Relaxed structures: P63/mmc Ti2GaN(0001) on F-43m ZnS(110)

8 cells of Ti2GaN(0001) on 3 of ZnS(110), with [1-100] along [001]; the film is strained by +3.6% and −4.8% in the plane and +0.5% along its normal. The learned potential PET-MAD placed the film on the substrate, for up to three pairs of terminations. DFT then relaxed up to 6 Å on each side of the interface, with the rest of the substrate held and the rest of the film rigid, and the same atoms of each slab alone.

The interface (16 Ga, 16 N, 30 S, 32 Ti and 30 Zn atoms), relaxed in r2SCAN+rVV10:
124
Lattice="0 5.3705 0 -11.3925 0 0 0 0 44.8" pbc="T T F"
S -7.597 4.121 7.165
S -3.799 4.121 7.165
S -0.002 4.121 7.165
Zn -9.497 3.067 7.73
Zn -5.699 3.067 7.73
Zn -1.902 3.067 7.73
Zn -11.391 5.366 9.105
Zn -7.593 5.366 9.105
Zn -3.796 5.366 9.105
S -9.493 1.343 9.207
S -5.695 1.343 9.207
S -1.898 1.343 9.207
Zn -9.493 2.696 11.113
Zn -5.695 2.696 11.113
Zn -1.898 2.696 11.113
S -11.391 4.047 11.064
S -7.594 4.047 11.064
S -3.796 4.047 11.064
Zn -7.595 0 12.984
Zn -3.797 0 12.984
Zn 0 0 12.984
S -9.494 1.343 12.984
S -5.696 1.343 12.984
S -1.899 1.343 12.984
Zn -9.494 2.685 14.882
Zn -5.696 2.685 14.882
Zn -1.899 2.685 14.882
S -7.595 4.028 14.882
S -3.797 4.028 14.882
S 0 4.028 14.882
Zn -7.595 0 16.781
Zn -3.797 0 16.781
Zn 0 0 16.781
S -9.494 1.343 16.781
S -5.696 1.343 16.781
S -1.899 1.343 16.781
Zn -9.494 2.685 18.68
Zn -5.696 2.685 18.68
Zn -1.899 2.685 18.68
S -7.595 4.028 18.68
S -3.797 4.028 18.68
S 0 4.028 18.68
Zn -7.595 0.035 20.536
Zn -3.798 0.035 20.543
Zn 0 0.035 20.543
S -9.494 1.344 20.588
S -5.696 1.344 20.588
S -1.899 1.371 20.638
S -7.595 3.953 22.325
S -11.334 4.039 22.393
S -3.856 4.04 22.394
Zn -9.489 2.616 22.539
Zn -5.701 2.617 22.539
Zn -1.899 2.794 22.499
Zn -7.594 4.568 24.476
Zn -11.343 4.872 24.52
Zn -3.847 4.876 24.52
S -9.304 1.696 24.725
S -5.891 1.697 24.725
S -1.901 2.399 24.815
Ti -1.903 0.714 26.549
Ti -7.598 0.782 26.472
Ti -9.066 3.388 26.545
Ti -6.131 3.388 26.546
Ti -10.464 0.696 26.609
Ti -4.734 0.695 26.609
Ti -3.29 3.416 26.617
Ti -0.515 3.417 26.617
N -10.453 2.486 27.723
N -7.599 2.514 27.669
N -4.744 2.486 27.724
N -9.02 5.193 27.686
N -6.178 5.193 27.686
N -1.902 2.469 27.788
N -3.318 5.173 27.787
N -0.487 5.173 27.787
Ti -7.599 4.274 28.837
Ti -9.004 1.58 28.868
Ti -6.194 1.58 28.868
Ti -3.336 1.584 28.903
Ti -0.468 1.584 28.903
Ti -10.427 4.256 28.884
Ti -4.77 4.256 28.884
Ti -1.902 4.265 28.917
Ga -10.446 0.641 31.048
Ga -7.598 0.641 31.048
Ga -4.75 0.641 31.048
Ga -1.901 0.641 31.048
Ga -9.022 3.326 31.048
Ga -6.174 3.326 31.048
Ga -3.325 3.326 31.048
Ga -0.477 3.326 31.048
Ti -9.025 1.556 33.186
Ti -6.177 1.556 33.186
Ti -3.329 1.556 33.186
Ti -0.481 1.556 33.186
Ti -10.449 4.241 33.186
Ti -7.601 4.241 33.186
Ti -4.753 4.241 33.186
Ti -1.905 4.241 33.186
N -10.449 2.463 34.35
N -7.601 2.463 34.35
N -4.753 2.463 34.35
N -1.905 2.463 34.35
N -9.025 5.148 34.35
N -6.177 5.148 34.35
N -3.329 5.148 34.35
N -0.481 5.148 34.35
Ti -10.448 0.684 35.505
Ti -7.6 0.684 35.505
Ti -4.752 0.684 35.505
Ti -1.904 0.684 35.505
Ti -9.024 3.369 35.505
Ti -6.176 3.369 35.505
Ti -3.328 3.369 35.505
Ti -0.48 3.369 35.505
Ga -9.025 1.602 37.672
Ga -6.177 1.602 37.672
Ga -3.329 1.602 37.672
Ga -0.48 1.602 37.672
Ga -10.449 4.287 37.672
Ga -7.601 4.287 37.672
Ga -4.753 4.287 37.672
Ga -1.904 4.287 37.672

The strained slab of P63/mmc Ti2GaN(0001) alone (16 Ga, 16 N and 32 Ti atoms), relaxed in r2SCAN+rVV10:
64
Lattice="0 5.3705 0 -11.3925 0 0 0 0 25.6" pbc="T T F"
Ti -10.446 0.714 7.266
Ti -7.598 0.713 7.267
Ti -4.749 0.714 7.266
Ti -1.901 0.714 7.266
Ti -9.022 3.399 7.266
Ti -6.173 3.399 7.266
Ti -3.325 3.399 7.266
Ti -0.477 3.399 7.266
N -10.446 2.506 8.396
N -7.598 2.506 8.396
N -4.749 2.505 8.395
N -1.901 2.505 8.396
N -9.022 5.19 8.396
N -6.173 5.191 8.396
N -3.325 5.191 8.396
N -0.477 5.191 8.396
Ti -9.021 1.607 9.544
Ti -6.173 1.607 9.544
Ti -3.325 1.607 9.544
Ti -0.477 1.607 9.544
Ti -10.446 4.292 9.544
Ti -7.597 4.293 9.544
Ti -4.749 4.292 9.544
Ti -1.901 4.293 9.544
Ga -10.444 0.673 11.713
Ga -7.595 0.673 11.713
Ga -4.747 0.673 11.713
Ga -1.899 0.673 11.713
Ga -9.02 3.358 11.713
Ga -6.171 3.358 11.713
Ga -3.323 3.358 11.713
Ga -0.475 3.358 11.713
Ti -9.023 1.587 13.851
Ti -6.175 1.587 13.851
Ti -3.327 1.587 13.851
Ti -0.478 1.587 13.851
Ti -10.447 4.272 13.851
Ti -7.599 4.272 13.851
Ti -4.751 4.272 13.851
Ti -1.903 4.272 13.851
N -10.447 2.494 15.015
N -7.599 2.494 15.015
N -4.751 2.494 15.015
N -1.903 2.494 15.015
N -9.023 5.18 15.015
N -6.175 5.18 15.015
N -3.327 5.18 15.015
N -0.479 5.18 15.015
Ti -10.446 0.716 16.17
Ti -7.598 0.716 16.17
Ti -4.75 0.716 16.17
Ti -1.902 0.716 16.17
Ti -9.022 3.401 16.17
Ti -6.174 3.401 16.17
Ti -3.326 3.401 16.17
Ti -0.478 3.401 16.17
Ga -9.023 1.633 18.336
Ga -6.175 1.633 18.336
Ga -3.326 1.633 18.336
Ga -0.478 1.633 18.336
Ga -10.447 4.318 18.336
Ga -7.599 4.318 18.336
Ga -4.75 4.318 18.336
Ga -1.902 4.318 18.336
